Relaxed surfaces of YSnAg2Te4 (R-3m)

Miller indices refer to the conventional cell with roughly a = 4.3 Å, c = 42.6 Å. A slab's termination, or an adsorbate's site, needn't be the most stable one. Unless it was free, the lattice is the bulk crystal's, which may come from another functional.

A (0001) slab (4 Ag, 2 Sn, 8 Te and 2 Y atoms), relaxed in r2SCAN with the first 6 atoms held:
16
Lattice="4.3381 0 0 0 7.5138 0 0 0 29.3267" pbc="T T F"
Te 0 0 13.069
Te 2.169 3.757 13.069
Ag 2.169 1.252 14.886
Ag 0 5.009 14.886
Te 0 2.505 16.493
Te 2.169 6.262 16.493
Ag 0 7.476 9.046
Te 2.169 1.507 9.366
Te 0 4.854 9.445
Y 2.169 6.232 11.18
Y 0 2.5 11.349
Sn 0 0.01 18.201
Sn 2.169 3.778 18.402
Te 2.169 1.14 20.107
Te 0 5.077 20.073
Ag 0 2.527 21.068

A (0001) slab (2 Ag, 1 Sn, 4 Te and 1 Y atoms), relaxed in r2SCAN with the first 4 atoms held:
8
Lattice="4.3381 0 0 -2.169 3.7569 0 0 0 27.5101" pbc="T T F"
Te 0 2.505 11.253
Ag 0 0 13.069
Te 2.169 1.252 14.677
Sn 0 2.505 16.465
Te 0 0 7.67
Y 2.169 1.252 9.338
Te 0 0 18.465
Ag 2.169 1.252 19.486

A (0 1 -1 11) slab (16 Ag, 8 Sn, 32 Te and 8 Y atoms), relaxed in r2SCAN with the first 22 atoms held:
64
Lattice="8.6762 0 0 2.169 19.6598 0 0 0 26.0218" pbc="T T F"
Te 4.338 18.73 11.302
Te 8.676 18.73 11.302
Y 4.338 1.233 11.671
Y 8.676 1.233 11.671
Te 2.169 3.396 12.039
Te 6.507 3.396 12.039
Ag 4.338 5.569 12.419
Ag 8.676 5.569 12.419
Te 2.169 7.593 12.652
Te 6.507 7.593 12.652
Sn 4.338 9.747 13.011
Sn 8.676 9.747 13.011
Te 2.169 11.9 13.37
Te 6.507 11.9 13.37
Ag 4.338 13.924 13.603
Ag 8.676 13.924 13.603
Te 2.169 16.098 13.982
Te 6.507 16.098 13.982
Y 4.338 18.26 14.351
Y 8.676 18.26 14.351
Te 4.338 0.763 14.72
Te 8.676 0.763 14.72
Te 6.807 17.595 7.515
Te 10.545 17.595 7.512
Sn 8.676 15.383 7.58
Ag 8.68 19.593 8.513
Te 4.351 1.982 8.581
Te 8.661 1.992 8.579
Ag 4.337 17.476 8.743
Y 2.173 4.018 9.196
Y 6.501 4.032 9.199
Te 4.324 6.218 9.236
Te 8.689 6.204 9.274
Ag 2.162 8.131 9.737
Ag 6.513 8.112 9.738
Te 4.341 10.112 9.905
Te 8.672 10.105 9.921
Ag 2.146 16.16 9.902
Ag 6.529 16.16 9.903
Sn 2.198 12.234 10.449
Sn 6.477 12.236 10.451
Te 4.339 14.468 10.714
Te 8.675 14.485 10.678
Te 4.339 5.008 15.344
Te 8.676 5.026 15.308
Sn 2.14 7.259 15.573
Sn 6.537 7.258 15.57
Ag 2.192 3.333 16.119
Ag 6.485 3.333 16.119
Te 4.342 9.388 16.101
Te 8.674 9.382 16.117
Ag 2.176 11.362 16.285
Ag 6.502 11.381 16.284
Te 4.325 13.289 16.747
Te 8.69 13.275 16.786
Y 2.165 15.476 16.826
Y 6.513 15.461 16.822
Ag 8.677 2.017 17.279
Te 4.354 17.501 17.442
Te 8.663 17.511 17.44
Ag 6.503 19.56 17.508
Sn 4.339 4.11 18.441
Te 2.469 1.899 18.51
Te 6.207 1.898 18.507

A (01-15) slab (12 Ag, 6 Sn, 24 Te and 6 Y atoms), relaxed in r2SCAN with the first 18 atoms held:
48
Lattice="8.6762 0 0 2.169 15.3608 0 0 0 25.5918" pbc="T T F"
Te 2.169 1.401 11.081
Te 6.507 1.401 11.081
Sn 2.169 14.618 11.495
Sn 6.507 14.618 11.495
Te 4.338 12.475 11.91
Te 8.676 12.475 11.91
Ag 2.169 10.497 12.398
Ag 6.507 10.497 12.398
Te 4.338 8.328 12.801
Te 8.676 8.328 12.801
Y 2.169 6.172 13.211
Y 6.507 6.172 13.211
Te 4.338 4.017 13.62
Te 8.676 4.017 13.62
Ag 2.169 1.848 14.023
Ag 6.507 1.848 14.023
Te 2.169 15.23 14.511
Te 6.507 15.23 14.511
Te 4.891 2.407 7.163
Sn 2.369 0.936 8.114
Te 2.307 9.239 8.232
Sn 6.211 0.297 8.484
Te 10.58 13.838 8.483
Te 6.195 13.924 8.47
Ag 4.446 4.178 9.187
Ag 9.232 11.343 9.226
Te 6.628 9.876 9.267
Ag 3.412 11.138 9.79
Y 4.49 7.791 9.88
Y 8.769 7.883 9.853
Te 2.21 5.578 10.116
Te 6.696 5.629 10.107
Ag 8.773 3.436 10.749
Sn 8.672 12.919 14.839
Te 2.189 10.904 15.379
Te 6.404 10.926 15.374
Sn 4.274 13.132 15.381
Ag 4.314 8.904 15.701
Ag 8.652 9.021 15.723
Te 2.205 6.856 16.212
Te 6.556 6.842 16.285
Y 4.411 4.611 16.541
Y 8.683 4.626 16.561
Ag 3.236 1.138 16.753
Te 6.575 2.533 17.093
Ag 0.363 1.095 17.173
Te 4.121 14.272 17.948
Te 2.219 3.291 18.126

A (01-18) slab (8 Ag, 4 Sn, 16 Te and 4 Y atoms), relaxed in r2SCAN with the first 16 atoms held:
32
Lattice="4.3381 0 0 0 17.2371 0 0 0 24.6008" pbc="T T F"
Ag 2.169 6.287 10.707
Te 0 8.493 10.744
Sn 2.169 2.068 10.772
Te 0 4.251 10.792
Y 2.169 10.686 10.772
Te 0 12.88 10.8
Ag 2.169 15.086 10.836
Te 0 17.122 10.752
Te 2.169 2.067 13.849
Ag 0 4.103 13.764
Te 2.169 6.309 13.801
Y 0 8.503 13.829
Te 2.169 14.939 13.809
Sn 0 17.121 13.829
Te 2.169 10.696 13.857
Ag 0 12.903 13.894
Te 2.169 15.093 7.516
Te 2.169 10.772 7.625
Te 2.169 2.033 7.709
Te 2.169 6.472 7.686
Ag 0 8.494 7.841
Y 0 13.003 7.844
Sn 0 4.3 7.857
Ag 0 17.204 7.88
Ag 2.169 1.985 16.721
Sn 2.169 14.889 16.743
Y 2.169 6.186 16.757
Ag 2.169 10.695 16.76
Te 0 12.717 16.915
Te 0 17.156 16.892
Te 0 8.417 16.976
Te 0 4.097 17.085
